Relaxed point defects in SAs2Sr4 (I-42d)

Each is one defect in a periodic cell, named by the atoms that it adds and removes. Nearby atoms may have rearranged, and its site needn't be the most stable one. Unless it was free, the lattice is the bulk crystal's, which may come from another functional.

One S vacancy (As32S15Sr64, charge +2), relaxed in r2SCAN:
111
Lattice="9.3489 9.3489 -9.394 9.3489 9.3489 9.394 9.3489 -9.3489 -9.394" pbc="T T T"
Sr 19.373 1.806 -15.762
As 16.403 1.2 -15.338
Sr 14.652 -1.741 -14.67
S 14.031 4.668 -14.076
Sr 16.973 4.051 -13.51
As 19.942 2.354 -12.877
Sr 16.969 0.646 -12.327
S 14.038 0.004 -11.78
Sr 14.664 -2.952 -11.175
Sr 13.397 2.923 -11.183
Sr 14.693 6.382 -11.199
Sr 23.998 6.459 -11.181
As 11.677 -3.416 -10.57
As 16.361 3.451 -10.571
As 21.044 5.91 -10.552
As 11.649 6.025 -10.543
Sr 10.069 -6.112 -9.963
Sr 10.007 2.847 -9.962
Sr 18.063 6.402 -9.968
Sr 19.335 2.937 -9.941
S 9.35 0 -9.385
Sr 15.762 0.638 -8.853
Sr 12.297 -0.634 -8.825
Sr 12.588 8.629 -8.832
Sr 21.544 8.689 -8.833
As 24.724 7.049 -8.252
As 15.249 -2.336 -8.223
As 12.784 2.348 -8.24
As 15.285 7.021 -8.224
Sr 12.315 -4.005 -7.595
Sr 15.744 4.033 -7.619
Sr 12.237 5.302 -7.615
Sr 21.619 5.3 -7.608
S 9.371 -4.648 -7.037
S 9.325 4.65 -7.039
S 18.7 4.659 -7.008
Sr 8.72 -1.728 -6.466
Sr 9.978 1.729 -6.468
Sr 19.343 1.728 -6.469
Sr 18.057 7.602 -6.464
Sr 19.337 11.096 -6.467
Sr 8.671 7.543 -6.367
As 11.69 -1.216 -5.877
As 7.007 1.216 -5.877
As 16.344 1.24 -5.917
As 11.641 8.147 -5.945
As 21.038 8.109 -5.88
As 16.355 10.587 -5.881
Sr 5.333 -1.739 -5.287
Sr 14.647 -1.725 -5.285
Sr 13.363 1.74 -5.285
Sr 14.646 7.618 -5.267
Sr 13.392 11.092 -5.274
Sr 22.746 11.082 -5.264
S 14.017 4.682 -4.681
Sr 11.089 -4.016 -4.113
Sr 7.61 4.017 -4.114
Sr 16.956 4.044 -4.124
Sr 11.075 5.299 -4.115
Sr 20.429 5.299 -4.133
Sr 16.967 13.399 -4.134
As 8.131 -2.34 -3.522
As 10.567 2.342 -3.523
As 19.902 2.294 -3.456
As 8.105 6.997 -3.481
As 17.455 7.007 -3.518
As 19.94 11.691 -3.52
Sr 16.889 0.676 -3.031
Sr 11.075 -0.628 -2.933
Sr 7.62 0.629 -2.932
Sr 11.074 8.704 -2.932
Sr 20.443 8.71 -2.933
Sr 16.949 9.988 -2.934
S 4.699 -0.022 -2.356
S 13.996 0.022 -2.357
S 14.006 9.346 -2.386
Sr 4.047 2.891 -1.784
Sr 13.355 2.968 -1.803
Sr 14.649 6.427 -1.791
Sr 13.382 12.301 -1.779
As 7.001 3.438 -1.159
As 11.686 5.896 -1.177
As 16.369 12.763 -1.175
As 16.398 3.321 -1.148
Sr 9.982 2.949 -0.576
Sr 18.038 6.502 -0.565
Sr 17.976 15.458 -0.565
Sr 8.711 6.413 -0.544
S 9.349 0.001 -0.019
S 9.35 9.35 -0.004
Sr 12.286 8.711 0.54
Sr 6.502 0.66 0.561
Sr 15.458 0.719 0.563
Sr 15.752 9.982 0.57
As 3.32 2.3 1.143
As 12.761 2.328 1.171
As 15.262 7.001 1.153
As 12.799 11.686 1.172
Sr 6.425 4.05 1.785
Sr 15.807 4.047 1.781
Sr 12.3 5.316 1.775
Sr 15.728 13.355 1.8
S 9.344 4.69 2.385
Sr 8.704 7.622 2.929
As 11.702 8.107 3.477
Sr 13.398 11.075 4.112
S 4.682 4.682 4.672
S 14.017 14.017 4.673
Sr 11.091 5.305 5.27
As 8.146 7.055 5.94
Sr 11.154 8.672 6.362

S in place of one As atom (As31S17Sr64, charge +1), relaxed in r2SCAN:
112
Lattice="9.3489 9.3489 -9.394 9.3489 9.3489 9.394 9.3489 -9.3489 -9.394" pbc="T T T"
Sr 19.292 1.714 -15.872
As 16.354 1.222 -15.261
Sr 14.666 -1.736 -14.658
Sr 16.952 4.025 -13.51
As 19.936 2.337 -12.939
Sr 16.956 0.634 -12.31
S 14.014 -0.011 -11.733
Sr 14.669 -2.942 -11.174
Sr 13.386 2.935 -11.17
Sr 14.665 6.402 -11.168
Sr 24.023 6.423 -11.153
As 16.363 3.441 -10.566
As 11.689 5.916 -10.562
As 21.049 5.892 -10.581
As 11.7 -3.502 -10.538
Sr 9.943 -6.391 -9.964
Sr 9.985 2.939 -9.966
Sr 19.34 2.932 -9.971
Sr 18.07 6.391 -9.97
S 9.357 -0.004 -9.4
Sr 12.293 -0.643 -8.822
Sr 15.763 0.639 -8.823
Sr 12.323 8.717 -8.847
Sr 21.647 8.707 -8.824
As 15.262 -2.343 -8.224
As 12.792 2.335 -8.219
As 15.262 7.013 -8.217
As 24.614 7.016 -8.215
Sr 12.32 -4.046 -7.593
Sr 15.76 4.031 -7.616
Sr 12.292 5.314 -7.617
Sr 21.637 5.311 -7.622
S 9.387 -4.709 -7.071
S 9.355 4.676 -7.039
S 18.704 4.668 -7.041
Sr 8.719 -1.743 -6.482
Sr 9.984 1.733 -6.477
Sr 19.341 1.739 -6.469
Sr 8.715 7.606 -6.476
Sr 18.071 7.589 -6.475
Sr 19.341 11.074 -6.479
As 11.69 -1.247 -5.877
As 7.005 1.22 -5.866
As 16.362 1.228 -5.874
As 21.038 8.116 -5.87
As 11.701 8.172 -5.9
As 16.326 10.593 -5.911
Sr 5.324 -1.751 -5.289
Sr 14.666 -1.731 -5.274
Sr 13.386 1.736 -5.267
Sr 14.67 7.613 -5.268
Sr 13.356 11.065 -5.298
Sr 22.729 11.079 -5.266
S 4.677 4.669 -4.67
S 14.018 4.681 -4.706
S 23.372 14.018 -4.699
Sr 11.081 -4.033 -4.129
Sr 7.609 4.026 -4.109
Sr 16.959 4.038 -4.131
Sr 11.083 5.313 -4.127
Sr 20.441 5.308 -4.12
Sr 16.963 13.387 -4.117
As 8.11 -2.341 -3.528
As 10.565 2.338 -3.521
As 19.936 2.334 -3.501
As 8.131 7.005 -3.522
As 17.479 7.016 -3.522
As 19.914 11.682 -3.527
Sr 11.086 -0.642 -2.921
Sr 7.612 0.634 -2.928
Sr 16.95 0.645 -2.931
Sr 11.09 8.711 -2.923
Sr 20.429 8.707 -2.918
Sr 16.956 9.995 -2.938
S 14.024 9.351 -2.374
S 14.02 0.002 -2.345
S 4.658 0.034 -2.208
Sr 13.38 2.941 -1.777
Sr 14.665 6.408 -1.784
Sr 13.383 12.277 -1.774
Sr 4.006 2.955 -1.743
As 16.354 3.448 -1.179
As 11.689 5.902 -1.176
As 16.355 12.798 -1.18
As 6.977 3.425 -1.135
Sr 9.992 2.947 -0.569
Sr 8.722 6.43 -0.568
Sr 18.064 6.416 -0.567
Sr 18.065 15.763 -0.561
S 0.041 0.031 0.027
S 9.366 -0.011 -0.011
S 9.358 9.351 -0.003
Sr 6.497 0.6 0.535
Sr 15.761 0.643 0.571
Sr 12.291 8.708 0.576
Sr 15.766 9.986 0.569
S 3.339 2.336 1.176
As 12.792 2.335 1.175
As 15.265 7.004 1.168
As 12.798 11.684 1.176
Sr 15.758 4.028 1.779
Sr 6.492 4.068 1.812
Sr 12.295 5.312 1.778
Sr 15.763 13.383 1.779
S 9.363 4.681 2.36
Sr 8.721 7.628 2.928
As 11.7 8.126 3.536
Sr 13.382 11.092 4.126
S 4.66 4.638 4.56
Sr 11.089 5.313 5.271
As 8.111 7.013 5.878
Sr 11.08 8.704 6.479
